Relaxed structures from a DFT study of Ni on Sc's site at the coherent twin boundary on (111) in Al3Sc (Pm-3m); a mirror twin

They can include metastable forms, forms that only their symmetry keeps from distorting, and reference structures, such as a clean host or a free molecule. Many lattices were held, and may come from another functional. Learned potentials proposed many of the starting structures, and made any amorphous part.

A periodic cell with the fault and a point defect at one site (126 Al, 1 Ni and 41 Sc atoms), relaxed in r2SCAN:
168
Lattice="8.668 -5.0045 0 0 10.0089 0 0 0 32.944" pbc="T T T"
Sc 5.779 -3.336 1.242
Al 1.445 -0.834 1.249
Al 4.334 -0.834 1.249
Al 7.222 -0.833 1.244
Al 0.001 1.668 1.249
Al 5.778 1.668 1.249
Al 1.445 4.17 1.249
Al 4.334 4.17 1.249
Al 7.225 4.171 1.244
Sc 0 6.673 1.242
Al 2.889 6.671 1.244
Sc 2.889 1.668 1.276
Al 7.218 -2.502 3.604
Sc 0.004 0.002 3.619
Al 2.889 0.001 3.637
Sc 5.775 0.002 3.619
Al 8.666 0.004 3.604
Al 1.446 2.502 3.637
Al 4.333 2.502 3.637
Al 7.228 2.502 3.604
Sc 2.889 5 3.619
Al 5.781 5.009 3.604
Al 1.442 7.503 3.604
Al 4.337 7.503 3.604
Al 7.25 -4.151 5.971
Al 5.749 -1.654 5.971
Sc 8.616 -1.638 5.957
Al 1.494 0.863 6.047
Al 4.284 0.863 6.047
Al 7.196 0.853 5.971
Al 2.889 3.279 6.047
Sc 5.831 3.367 5.957
Al 1.442 5.806 5.971
Al 4.337 5.806 5.971
Sc 2.889 8.28 5.957
Al 0.03 8.355 5.971
Sc 5.779 -3.336 8.291
Al 7.084 -0.754 8.291
Al 1.46 -0.732 8.291
Al 4.319 -0.732 8.291
Al 0.096 1.631 8.291
Al 5.683 1.631 8.291
Ni 2.889 1.668 8.291
Al 1.525 4.106 8.291
Al 4.253 4.106 8.291
Al 7.363 4.251 8.291
Al 2.889 6.512 8.291
Sc 0 6.673 8.291
Al 1.494 0.863 10.535
Al 4.284 0.863 10.535
Al 2.889 3.279 10.535
Al 7.25 -4.151 10.611
Al 5.749 -1.654 10.611
Sc 8.616 -1.638 10.625
Al 7.196 0.853 10.611
Sc 5.831 3.367 10.625
Al 1.442 5.806 10.611
Al 4.337 5.806 10.611
Sc 2.889 8.28 10.625
Al 0.03 8.355 10.611
Al 2.889 0.001 12.944
Al 1.446 2.502 12.944
Al 4.333 2.502 12.944
Al 7.218 -2.502 12.977
Sc 0.004 0.002 12.962
Sc 5.775 0.002 12.962
Al 8.666 0.004 12.977
Al 7.228 2.502 12.977
Sc 2.889 5 12.962
Al 5.781 5.009 12.977
Al 1.442 7.503 12.977
Al 4.337 7.503 12.977
Sc 5.779 -3.336 15.339
Al 1.445 -0.834 15.333
Al 4.334 -0.834 15.333
Al 7.222 -0.833 15.338
Al 0.001 1.668 15.333
Sc 2.889 1.668 15.306
Al 5.778 1.668 15.333
Al 1.445 4.17 15.333
Al 4.334 4.17 15.333
Al 7.225 4.171 15.338
Sc 0 6.673 15.339
Al 2.889 6.671 15.338
Al 7.225 -4.171 17.698
Al 5.778 -1.666 17.698
Sc 8.667 -1.667 17.697
Al 1.445 0.834 17.691
Al 4.334 0.834 17.691
Al 7.221 0.834 17.698
Al 2.889 3.336 17.691
Sc 5.78 3.337 17.697
Al 1.446 5.837 17.698
Al 4.333 5.837 17.698
Al 0.001 8.343 17.698
Sc 2.889 8.339 17.697
Al 4.332 -2.501 20.06
Al 7.225 -2.501 20.06
Sc 0.001 0.001 20.067
Al 2.889 -0.001 20.058
Sc 5.778 0.001 20.067
Al 1.444 2.503 20.058
Al 4.335 2.503 20.058
Al 7.222 2.503 20.06
Al 0 5.003 20.06
Sc 2.889 5.003 20.067
Al 5.779 5.003 20.06
Al 1.446 7.508 20.06
Sc 5.779 -3.336 22.432
Al 1.447 -0.835 22.415
Al 4.332 -0.835 22.415
Al 7.224 -0.835 22.415
Al 0.001 1.67 22.415
Sc 2.889 1.668 22.428
Al 5.778 1.67 22.415
Al 1.443 4.169 22.415
Al 4.335 4.169 22.415
Al 7.223 4.17 22.415
Sc 0 6.673 22.432
Al 2.889 6.674 22.415
Al 7.299 -4.213 24.763
Sc 8.666 -1.667 24.763
Al 5.778 -1.582 24.763
Al 1.374 0.793 24.763
Al 4.405 0.793 24.763
Al 7.148 0.792 24.763
Sc 5.78 3.337 24.763
Al 2.889 3.418 24.763
Al 1.519 5.795 24.763
Al 4.26 5.795 24.763
Sc 2.889 8.339 24.763
Al 0.001 8.427 24.763
Sc 5.779 -3.336 27.094
Al 1.447 -0.835 27.111
Al 4.332 -0.835 27.111
Al 7.224 -0.835 27.111
Al 0.001 1.67 27.111
Sc 2.889 1.668 27.098
Al 5.778 1.67 27.111
Al 1.443 4.169 27.111
Al 4.335 4.169 27.111
Al 7.223 4.17 27.111
Sc 0 6.673 27.094
Al 2.889 6.674 27.111
Al 4.332 -2.501 29.465
Al 7.225 -2.501 29.465
Sc 0.001 0.001 29.458
Al 2.889 -0.001 29.468
Sc 5.778 0.001 29.458
Al 1.444 2.503 29.468
Al 4.335 2.503 29.468
Al 7.222 2.503 29.465
Al 0 5.003 29.465
Sc 2.889 5.003 29.458
Al 5.779 5.003 29.465
Al 1.446 7.508 29.465
Al 7.225 -4.171 31.828
Al 5.778 -1.666 31.828
Sc 8.667 -1.667 31.829
Al 1.445 0.834 31.834
Al 4.334 0.834 31.834
Al 7.221 0.834 31.828
Al 2.889 3.336 31.834
Sc 5.78 3.337 31.829
Al 1.446 5.837 31.828
Al 4.333 5.837 31.828
Al 0.001 8.343 31.828
Sc 2.889 8.339 31.829

A periodic cell with the fault and a point defect at one site (126 Al, 1 Ni and 41 Sc atoms), relaxed in r2SCAN:
168
Lattice="8.668 -5.0045 0 0 10.0089 0 0 0 32.944" pbc="T T T"
Al 1.448 -0.832 1.242
Al 4.334 -0.838 1.242
Al 7.224 -0.838 1.242
Al 0.003 1.67 1.242
Sc 2.891 1.669 1.24
Al 5.779 1.662 1.248
Sc 8.667 1.669 1.24
Al 1.441 4.172 1.242
Al 4.329 4.174 1.248
Al 7.229 4.174 1.248
Al 2.886 6.675 1.242
Sc 5.779 6.671 1.24
Al 7.22 -2.52 3.614
Sc 0.028 0.016 3.599
Al 2.903 0.012 3.614
Sc 5.779 -0.033 3.599
Al 8.654 0.012 3.614
Al 1.462 2.508 3.614
Al 4.348 2.51 3.601
Al 7.21 2.51 3.601
Sc 2.861 5.021 3.599
Al 5.779 4.989 3.601
Al 1.427 7.513 3.614
Al 4.337 7.489 3.614
Ni 5.779 3.336 5.425
Sc 2.889 -1.668 5.978
Al 5.779 -1.658 5.952
Al 1.436 0.829 5.952
Al 4.382 0.938 5.951
Al 7.175 0.938 5.951
Sc 0 3.336 5.978
Al 3.003 3.326 5.951
Al 8.554 3.326 5.951
Al 4.399 5.745 5.951
Al 7.158 5.745 5.951
Al 1.454 5.833 5.952
Al 5.779 1.698 8.232
Al 4.36 4.155 8.232
Al 7.197 4.155 8.232
Al 8.63 -3.445 8.273
Sc 5.779 -3.277 8.309
Al 4.409 -0.747 8.273
Al 7.148 -0.747 8.273
Sc 2.838 1.639 8.309
Al 1.558 4.192 8.273
Sc 0.051 6.643 8.309
Al 2.927 6.564 8.273
Al 1.332 9.197 8.273
Sc 2.889 -1.668 10.59
Al 5.779 -1.649 10.642
Al 1.428 0.824 10.642
Al 4.333 0.84 10.635
Al 7.224 0.84 10.635
Sc 0 3.336 10.59
Al 2.894 3.333 10.635
Sc 5.779 3.336 10.61
Al 8.663 3.333 10.635
Al 1.461 5.829 10.642
Al 4.339 5.836 10.635
Al 7.218 5.836 10.635
Al 4.336 -2.503 12.981
Al 7.222 -2.503 12.981
Al 2.889 0.002 12.981
Sc 5.779 0.004 12.984
Al 1.446 2.501 12.981
Al 4.332 2.501 12.992
Al 7.225 2.501 12.992
Al 0.001 5.006 12.981
Sc 2.893 5.002 12.984
Al 5.779 5.007 12.992
Sc 8.664 5.002 12.984
Al 1.443 7.505 12.981
Al 1.443 -0.834 15.347
Al 4.335 -0.833 15.347
Al 7.222 -0.833 15.347
Al -0.001 1.667 15.347
Al 5.779 1.669 15.349
Al 1.446 4.171 15.347
Al 4.334 4.17 15.349
Al 7.223 4.17 15.349
Al 2.89 6.671 15.347
Sc 5.779 -3.335 15.353
Sc 2.889 1.668 15.353
Sc 0.001 6.672 15.353
Al 7.224 -4.171 17.711
Sc 2.889 -1.668 17.705
Al 5.779 -1.668 17.711
Al 1.445 0.834 17.711
Al 4.335 0.834 17.711
Al 7.222 0.834 17.711
Sc 0 3.336 17.705
Al 2.89 3.337 17.711
Sc 5.779 3.336 17.708
Al 1.444 5.839 17.711
Al 4.334 5.838 17.711
Al -0.001 8.342 17.711
Al 4.333 -2.501 20.071
Al 7.224 -2.501 20.071
Sc 0.001 0.001 20.079
Al 2.889 -0.001 20.071
Sc 5.779 -0.001 20.079
Al 1.443 2.503 20.071
Al 4.336 2.503 20.072
Al 7.222 2.503 20.072
Al 0 5.003 20.071
Sc 2.888 5.005 20.079
Al 5.779 5.003 20.072
Al 1.446 7.507 20.071
Sc 5.779 -3.336 22.442
Al 1.446 -0.835 22.424
Al 4.332 -0.835 22.424
Al 7.225 -0.835 22.424
Al 0 1.67 22.424
Sc 2.889 1.668 22.442
Al 5.779 1.67 22.425
Al 1.443 4.169 22.424
Al 4.335 4.17 22.425
Al 7.222 4.17 22.425
Sc 0 6.673 22.442
Al 2.89 6.675 22.424
Al 7.297 -4.214 24.77
Sc 2.889 -1.668 24.769
Al 5.779 -1.582 24.769
Al 1.37 0.791 24.769
Al 4.408 0.792 24.77
Al 7.149 0.792 24.77
Sc 0 3.336 24.769
Sc 5.779 3.336 24.77
Al 2.89 3.422 24.77
Al 1.519 5.796 24.769
Al 4.26 5.795 24.77
Al -0.001 8.426 24.77
Sc 5.779 -3.336 27.097
Al 1.446 -0.835 27.114
Al 4.333 -0.835 27.114
Al 7.224 -0.835 27.114
Al 0 1.669 27.114
Sc 2.889 1.668 27.097
Al 5.779 1.671 27.115
Al 1.444 4.17 27.114
Al 4.336 4.169 27.115
Al 7.221 4.169 27.115
Sc 0 6.673 27.097
Al 2.89 6.674 27.114
Al 4.333 -2.502 29.466
Al 7.224 -2.502 29.466
Sc 0 0 29.458
Al 2.889 -0.001 29.466
Sc 5.779 0 29.458
Al 1.444 2.503 29.466
Al 4.335 2.503 29.468
Al 7.223 2.503 29.468
Al 0 5.003 29.466
Sc 2.889 5.005 29.458
Al 5.779 5.004 29.468
Al 1.446 7.507 29.466
Al 7.224 -4.17 31.825
Sc 2.889 -1.668 31.827
Al 5.779 -1.668 31.825
Al 1.445 0.834 31.825
Al 4.334 0.834 31.825
Al 7.223 0.834 31.825
Sc 0 3.336 31.827
Al 2.889 3.336 31.825
Sc 5.779 3.336 31.841
Al 1.445 5.839 31.825
Al 4.334 5.839 31.825
Al 0 8.341 31.825

A periodic cell with the fault and a point defect at one site (126 Al, 1 Ni and 41 Sc atoms), relaxed in r2SCAN:
168
Lattice="8.668 -5.0045 0 0 10.0089 0 0 0 32.944" pbc="T T T"
Sc 5.746 -3.318 1.217
Al 7.222 -0.854 1.237
Al 4.317 -0.823 1.237
Sc 2.922 1.687 1.217
Al 5.796 1.677 1.237
Al 1.446 4.15 1.237
Al 4.351 4.181 1.237
Sc 0 6.635 1.217
Al 2.872 6.682 1.237
Al 1.393 -0.804 1.28
Al 0 1.609 1.28
Al 7.275 4.2 1.28
Al 7.277 -2.602 3.583
Al 4.331 -2.501 3.587
Al 2.776 0.003 3.583
Sc 5.779 0 3.594
Al 1.391 2.403 3.583
Al 4.337 2.504 3.587
Al 7.283 2.598 3.583
Al 0 5.001 3.587
Sc 2.889 5.004 3.594
Al 5.892 5.008 3.583
Al 1.385 7.603 3.583
Ni 0 0 4.215
Al 5.79 -1.679 5.928
Al 4.319 0.83 5.928
Al 7.227 0.849 5.928
Al 2.878 3.326 5.928
Al 4.349 5.834 5.928
Al 1.441 5.853 5.928
Al 7.226 -4.172 5.951
Sc 2.914 -1.682 5.964
Al 1.442 0.833 5.951
Sc 5.754 3.322 5.964
Sc 0 3.364 5.964
Al 0 8.343 5.951
Sc 5.78 -3.337 8.288
Al 1.371 -0.792 8.289
Al 4.411 -0.792 8.285
Al 7.148 -0.788 8.285
Al 0 1.583 8.289
Al 5.776 1.58 8.285
Sc 2.888 1.667 8.288
Al 1.52 4.217 8.285
Al 4.257 4.212 8.285
Al 7.297 4.213 8.289
Al 2.892 6.585 8.285
Sc 0 6.674 8.288
Al 7.219 -4.168 10.636
Sc 2.887 -1.667 10.613
Al 5.779 -1.669 10.632
Al 1.449 0.837 10.636
Al 4.333 0.835 10.632
Al 7.224 0.834 10.632
Sc 0 3.334 10.613
Al 2.889 3.335 10.632
Sc 5.781 3.337 10.613
Al 1.444 5.839 10.632
Al 4.335 5.839 10.632
Al 0 8.336 10.636
Al 4.335 -2.503 12.984
Al 7.222 -2.503 12.985
Sc 0 0 12.981
Al 2.89 0.001 12.985
Sc 5.779 0 12.976
Al 1.446 2.502 12.985
Al 4.333 2.502 12.984
Al 7.224 2.501 12.985
Al 0 5.005 12.984
Sc 2.889 5.004 12.976
Al 5.778 5.006 12.985
Al 1.444 7.506 12.985
Sc 5.778 -3.336 15.347
Al 1.444 -0.834 15.345
Al 4.335 -0.833 15.344
Al 7.222 -0.833 15.344
Al 0 1.667 15.345
Sc 2.89 1.669 15.347
Al 5.779 1.667 15.344
Al 1.446 4.171 15.344
Al 4.333 4.171 15.344
Al 7.224 4.171 15.345
Sc 0 6.672 15.347
Al 2.889 6.671 15.344
Al 7.224 -4.171 17.705
Sc 2.89 -1.668 17.702
Al 5.779 -1.667 17.705
Al 1.444 0.834 17.705
Al 4.335 0.833 17.705
Al 7.222 0.834 17.705
Sc 0 3.337 17.702
Al 2.889 3.338 17.705
Sc 5.778 3.336 17.702
Al 1.446 5.838 17.705
Al 4.333 5.838 17.705
Al 0 8.342 17.705
Al 4.333 -2.502 20.064
Al 7.225 -2.502 20.064
Sc 0 0 20.072
Al 2.889 -0.001 20.064
Sc 5.779 0 20.071
Al 1.443 2.503 20.064
Al 4.335 2.503 20.064
Al 7.222 2.503 20.064
Al 0 5.003 20.064
Sc 2.889 5.004 20.071
Al 5.779 5.003 20.064
Al 1.446 7.507 20.064
Sc 5.778 -3.336 22.432
Al 1.447 -0.835 22.414
Al 4.333 -0.835 22.415
Al 7.225 -0.835 22.415
Al 0 1.671 22.414
Sc 2.89 1.668 22.432
Al 5.779 1.67 22.415
Al 1.443 4.17 22.415
Al 4.335 4.169 22.415
Al 7.221 4.169 22.414
Sc 0 6.672 22.432
Al 2.889 6.674 22.415
Al 7.298 -4.213 24.758
Sc 2.888 -1.667 24.757
Al 5.779 -1.582 24.759
Al 1.37 0.791 24.758
Al 4.409 0.791 24.759
Al 7.149 0.791 24.759
Sc 0 3.335 24.757
Sc 5.78 3.337 24.757
Al 2.889 3.422 24.759
Al 1.519 5.795 24.759
Al 4.259 5.796 24.759
Al 0 8.427 24.758
Sc 5.778 -3.336 27.081
Al 1.445 -0.834 27.105
Al 4.333 -0.835 27.101
Al 7.224 -0.835 27.101
Al 0 1.669 27.105
Sc 2.89 1.668 27.081
Al 5.779 1.67 27.101
Al 1.444 4.17 27.101
Al 4.335 4.17 27.101
Al 7.223 4.17 27.105
Sc 0 6.672 27.081
Al 2.889 6.674 27.101
Al 4.332 -2.501 29.449
Sc 5.779 0 29.445
Al 4.336 2.503 29.449
Al 0 5.002 29.449
Sc 2.889 5.004 29.445
Al 7.223 -2.501 29.453
Sc 0 0 29.462
Al 2.89 0 29.453
Al 1.445 2.503 29.453
Al 7.223 2.501 29.453
Al 5.778 5.005 29.453
Al 1.445 7.506 29.453
Al 7.217 -4.167 31.823
Sc 2.891 -1.669 31.812
Al 5.78 -1.665 31.813
Al 1.451 0.838 31.823
Al 4.336 0.832 31.813
Al 7.22 0.833 31.813
Sc 0 3.338 31.812
Al 2.888 3.34 31.813
Sc 5.777 3.336 31.812
Al 1.448 5.838 31.813
Al 4.332 5.836 31.813
Al 0 8.333 31.823

A periodic cell with the fault and a point defect at one site (126 Al, 1 Ni and 41 Sc atoms), relaxed in r2SCAN:
168
Lattice="8.668 -5.0045 0 0 10.0089 0 0 0 32.944" pbc="T T T"
Sc 5.779 -3.336 1.228
Al 7.218 -0.831 1.233
Al 1.504 -0.74 1.228
Al 4.275 -0.74 1.228
Al 0.111 1.672 1.228
Al 5.668 1.672 1.228
Al 1.497 4.072 1.228
Al 4.282 4.072 1.228
Al 7.229 4.174 1.233
Sc 0 6.673 1.228
Al 2.889 6.666 1.233
Ni 2.889 1.668 1.779
Al 4.335 -2.487 3.578
Al 7.236 -2.511 3.578
Al 2.889 0.014 3.584
Sc 5.81 -0.018 3.606
Al 1.457 2.495 3.584
Al 4.322 2.495 3.584
Al 7.21 2.493 3.578
Al 0.014 4.998 3.578
Sc 2.889 5.04 3.606
Al 5.765 4.998 3.578
Sc 8.637 4.987 3.606
Al 1.444 7.522 3.578
Al 5.782 -1.673 5.941
Al 1.439 0.831 5.935
Al 4.34 0.831 5.935
Al 7.229 0.834 5.941
Al 2.889 3.343 5.935
Al 8.665 3.331 5.941
Al 1.442 5.844 5.941
Al 4.337 5.844 5.941
Al 7.218 5.838 5.941
Sc 2.889 -1.667 5.959
Sc 0.001 3.336 5.959
Sc 5.778 3.336 5.959
Al 8.667 -3.421 8.286
Sc 5.779 -3.336 8.285
Al 4.408 -0.792 8.286
Al 7.15 -0.792 8.285
Al 5.78 1.583 8.286
Sc 2.889 1.668 8.268
Al 1.518 4.214 8.286
Al 4.261 4.214 8.286
Al 7.296 4.213 8.285
Al 2.889 6.588 8.285
Sc 0 6.673 8.285
Al 1.37 9.217 8.286
Al 7.223 -4.17 10.628
Sc 2.889 -1.669 10.613
Al 5.778 -1.669 10.628
Al 1.445 0.835 10.626
Al 4.333 0.835 10.626
Al 7.223 0.835 10.628
Sc 0 3.337 10.613
Al 2.889 3.335 10.626
Sc 5.779 3.337 10.613
Al 1.444 5.838 10.628
Al 4.335 5.838 10.628
Al 0 8.34 10.628
Al 4.335 -2.502 12.981
Al 7.223 -2.503 12.981
Sc 0 0 12.974
Al 2.889 0.002 12.978
Sc 5.779 0 12.974
Al 1.446 2.501 12.978
Al 4.333 2.501 12.978
Al 7.224 2.502 12.981
Al 0 5.005 12.981
Sc 2.889 5.004 12.974
Al 5.778 5.005 12.981
Al 1.444 7.507 12.981
Sc 5.779 -3.336 15.344
Al 1.444 -0.834 15.341
Al 4.335 -0.834 15.341
Al 7.222 -0.833 15.342
Al 0 1.667 15.341
Sc 2.889 1.668 15.34
Al 5.779 1.667 15.341
Al 1.446 4.171 15.341
Al 4.333 4.171 15.341
Al 7.225 4.171 15.342
Sc 0 6.673 15.344
Al 2.889 6.671 15.342
Al 7.225 -4.171 17.702
Sc 2.889 -1.669 17.7
Al 5.779 -1.667 17.702
Al 1.444 0.834 17.702
Al 4.335 0.834 17.702
Al 7.222 0.833 17.702
Sc 0 3.336 17.7
Al 2.889 3.337 17.702
Sc 5.779 3.336 17.7
Al 1.446 5.838 17.702
Al 4.333 5.838 17.702
Al 0 8.342 17.702
Al 4.332 -2.501 20.065
Al 7.225 -2.501 20.065
Sc 0 0 20.07
Al 2.889 -0.002 20.063
Sc 5.779 0 20.07
Al 1.443 2.503 20.063
Al 4.336 2.503 20.063
Al 7.221 2.503 20.065
Al 0 5.002 20.065
Sc 2.889 5.004 20.07
Al 5.779 5.002 20.065
Al 1.446 7.508 20.065
Sc 5.779 -3.336 22.437
Al 1.447 -0.835 22.414
Al 4.332 -0.835 22.414
Al 7.224 -0.834 22.414
Al 0.001 1.67 22.414
Sc 2.889 1.668 22.43
Al 5.778 1.67 22.414
Al 1.443 4.169 22.414
Al 4.335 4.169 22.414
Al 7.223 4.17 22.414
Sc 0 6.673 22.437
Al 2.889 6.673 22.414
Al 7.301 -4.213 24.761
Sc 8.665 -1.667 24.756
Al 5.776 -1.579 24.761
Al 1.377 0.795 24.764
Al 4.401 0.795 24.764
Al 7.145 0.792 24.761
Sc 5.782 3.338 24.756
Al 2.889 3.414 24.764
Al 1.521 5.792 24.761
Al 4.258 5.792 24.761
Sc 2.889 8.337 24.756
Al 0.002 8.43 24.761
Sc 5.779 -3.336 27.084
Al 1.448 -0.834 27.106
Al 4.33 -0.834 27.106
Al 7.224 -0.834 27.101
Al 0.002 1.672 27.106
Sc 2.889 1.668 27.121
Al 5.777 1.672 27.106
Al 1.443 4.167 27.106
Al 4.336 4.167 27.106
Al 7.223 4.17 27.101
Sc 0 6.673 27.084
Al 2.889 6.673 27.101
Sc 5.78 -0.001 29.448
Sc 2.889 5.006 29.448
Sc 8.667 5.004 29.448
Al 4.335 -2.501 29.456
Al 7.224 -2.504 29.456
Al 2.889 -0.009 29.475
Al 1.437 2.507 29.475
Al 4.342 2.507 29.475
Al 7.223 2.501 29.456
Al 0.001 5.005 29.456
Al 5.777 5.005 29.456
Al 1.443 7.508 29.456
Al 7.242 -4.16 31.826
Al 5.76 -1.658 31.826
Sc 8.631 -1.647 31.811
Al 7.205 0.845 31.826
Sc 5.816 3.358 31.811
Al 1.444 5.817 31.826
Al 4.334 5.817 31.826
Sc 2.889 8.298 31.811
Al 0.019 8.351 31.826
Al 1.494 0.862 31.876
Al 4.285 0.862 31.876
Al 2.889 3.28 31.876

A periodic cell with the fault and a point defect at one site (126 Al, 1 Ni and 41 Sc atoms), relaxed in r2SCAN:
168
Lattice="8.668 -5.0045 0 0 10.0089 0 0 0 32.944" pbc="T T T"
Al 7.22 -0.832 1.247
Sc 8.667 1.667 1.243
Al 7.224 4.17 1.246
Al 2.889 6.668 1.247
Sc 5.777 6.672 1.243
Al 1.446 -0.836 1.251
Al 4.332 -0.834 1.253
Al 0 1.67 1.251
Sc 2.888 1.667 1.277
Al 5.776 1.666 1.254
Al 1.444 4.168 1.253
Al 4.332 4.169 1.254
Al 4.334 -2.502 3.605
Al 7.218 -2.502 3.605
Al 2.883 0.004 3.641
Sc 5.772 0.006 3.629
Al 1.445 2.494 3.641
Al 4.328 2.498 3.645
Al 7.227 2.502 3.61
Al 0.001 5.004 3.605
Sc 2.891 4.995 3.629
Al 5.781 5.007 3.61
Sc 8.667 5.003 3.61
Al 1.442 7.502 3.605
Al 7.24 -4.154 5.959
Sc 8.63 -1.653 5.961
Al 5.753 -1.64 5.975
Al 1.472 0.849 6.049
Al 7.226 0.846 5.959
Sc 5.812 3.355 5.968
Al 1.456 5.801 5.975
Al 4.346 5.834 5.959
Al 0.023 8.346 5.959
Sc 2.883 8.299 5.961
Al 4.281 0.866 6.062
Al 2.891 3.274 6.062
Sc 5.785 -3.31 8.291
Al 7.124 -0.775 8.291
Al 1.428 -0.747 8.291
Al 4.306 -0.691 8.291
Al 0.068 1.609 8.291
Al 5.871 1.607 8.291
Ni 3.603 2.08 8.291
Al 1.555 4.074 8.291
Al 7.34 4.237 8.291
Al 4.328 4.28 8.291
Al 2.891 6.556 8.291
Sc 0.026 6.664 8.291
Al 1.472 0.849 10.534
Al 4.281 0.866 10.52
Al 2.891 3.274 10.52
Al 7.24 -4.154 10.624
Sc 8.63 -1.653 10.621
Al 5.753 -1.64 10.607
Al 7.226 0.846 10.623
Sc 5.812 3.355 10.614
Al 1.456 5.801 10.607
Al 4.346 5.834 10.623
Al 0.023 8.346 10.624
Sc 2.883 8.299 10.621
Al 2.883 0.004 12.942
Al 1.445 2.494 12.942
Al 4.328 2.498 12.938
Al 4.334 -2.502 12.977
Al 7.218 -2.502 12.977
Sc 5.772 0.006 12.954
Al 7.227 2.502 12.973
Al 0.001 5.004 12.977
Sc 2.891 4.995 12.954
Al 5.781 5.007 12.973
Sc 8.667 5.003 12.973
Al 1.442 7.502 12.977
Al 1.446 -0.836 15.332
Al 4.332 -0.834 15.33
Al 7.22 -0.832 15.335
Al 0 1.67 15.332
Sc 2.888 1.667 15.305
Al 5.776 1.666 15.329
Sc 8.667 1.667 15.339
Al 1.444 4.168 15.33
Al 4.332 4.169 15.329
Al 7.224 4.17 15.337
Al 2.889 6.668 15.335
Sc 5.777 6.672 15.339
Al 7.225 -4.171 17.696
Al 5.777 -1.666 17.696
Sc 8.666 -1.668 17.697
Al 1.445 0.834 17.692
Al 4.334 0.833 17.689
Al 7.22 0.833 17.696
Al 2.889 3.336 17.689
Sc 5.779 3.336 17.695
Al 1.447 5.836 17.696
Al 4.332 5.836 17.696
Al 0 8.342 17.696
Sc 2.889 8.338 17.697
Al 4.332 -2.502 20.06
Al 7.225 -2.502 20.06
Sc 0.001 0 20.067
Al 2.889 -0.002 20.057
Sc 5.777 0 20.067
Al 1.443 2.502 20.057
Al 4.335 2.503 20.057
Al 7.221 2.502 20.06
Al 0 5.002 20.06
Sc 2.889 5.003 20.067
Al 5.778 5.002 20.06
Al 1.446 7.507 20.06
Sc 5.779 -3.337 22.433
Al 1.447 -0.835 22.415
Al 4.332 -0.835 22.414
Al 7.224 -0.835 22.415
Al 0.001 1.67 22.415
Sc 2.89 1.668 22.427
Al 5.778 1.67 22.415
Al 1.443 4.168 22.414
Al 4.336 4.168 22.415
Al 7.222 4.169 22.415
Sc 0 6.672 22.433
Al 2.889 6.673 22.415
Al 7.299 -4.213 24.763
Sc 8.667 -1.668 24.763
Al 5.778 -1.582 24.763
Al 1.373 0.792 24.763
Al 4.405 0.793 24.763
Al 7.148 0.791 24.763
Sc 5.78 3.337 24.763
Al 2.89 3.418 24.763
Al 1.519 5.794 24.763
Al 4.26 5.794 24.763
Sc 2.89 8.339 24.763
Al 0.001 8.427 24.763
Sc 5.779 -3.337 27.094
Al 1.447 -0.835 27.112
Al 4.332 -0.835 27.112
Al 7.224 -0.835 27.112
Al 0.001 1.67 27.112
Sc 2.89 1.668 27.099
Al 5.778 1.67 27.112
Al 1.443 4.168 27.112
Al 4.336 4.168 27.112
Al 7.222 4.169 27.112
Sc 0 6.672 27.094
Al 2.889 6.673 27.112
Al 4.332 -2.502 29.466
Al 7.225 -2.502 29.467
Sc 0.001 0 29.459
Al 2.889 -0.002 29.469
Sc 5.777 0 29.46
Al 1.443 2.502 29.469
Al 4.335 2.503 29.469
Al 7.221 2.502 29.467
Al 0 5.002 29.466
Sc 2.889 5.003 29.46
Al 5.778 5.002 29.467
Al 1.446 7.507 29.467
Al 7.225 -4.171 31.83
Al 5.777 -1.666 31.831
Sc 8.666 -1.668 31.83
Al 1.445 0.834 31.835
Al 4.334 0.833 31.837
Al 7.22 0.833 31.831
Al 2.889 3.336 31.837
Sc 5.779 3.336 31.831
Al 1.447 5.836 31.831
Al 4.332 5.836 31.831
Al 0 8.342 31.83
Sc 2.889 8.338 31.83
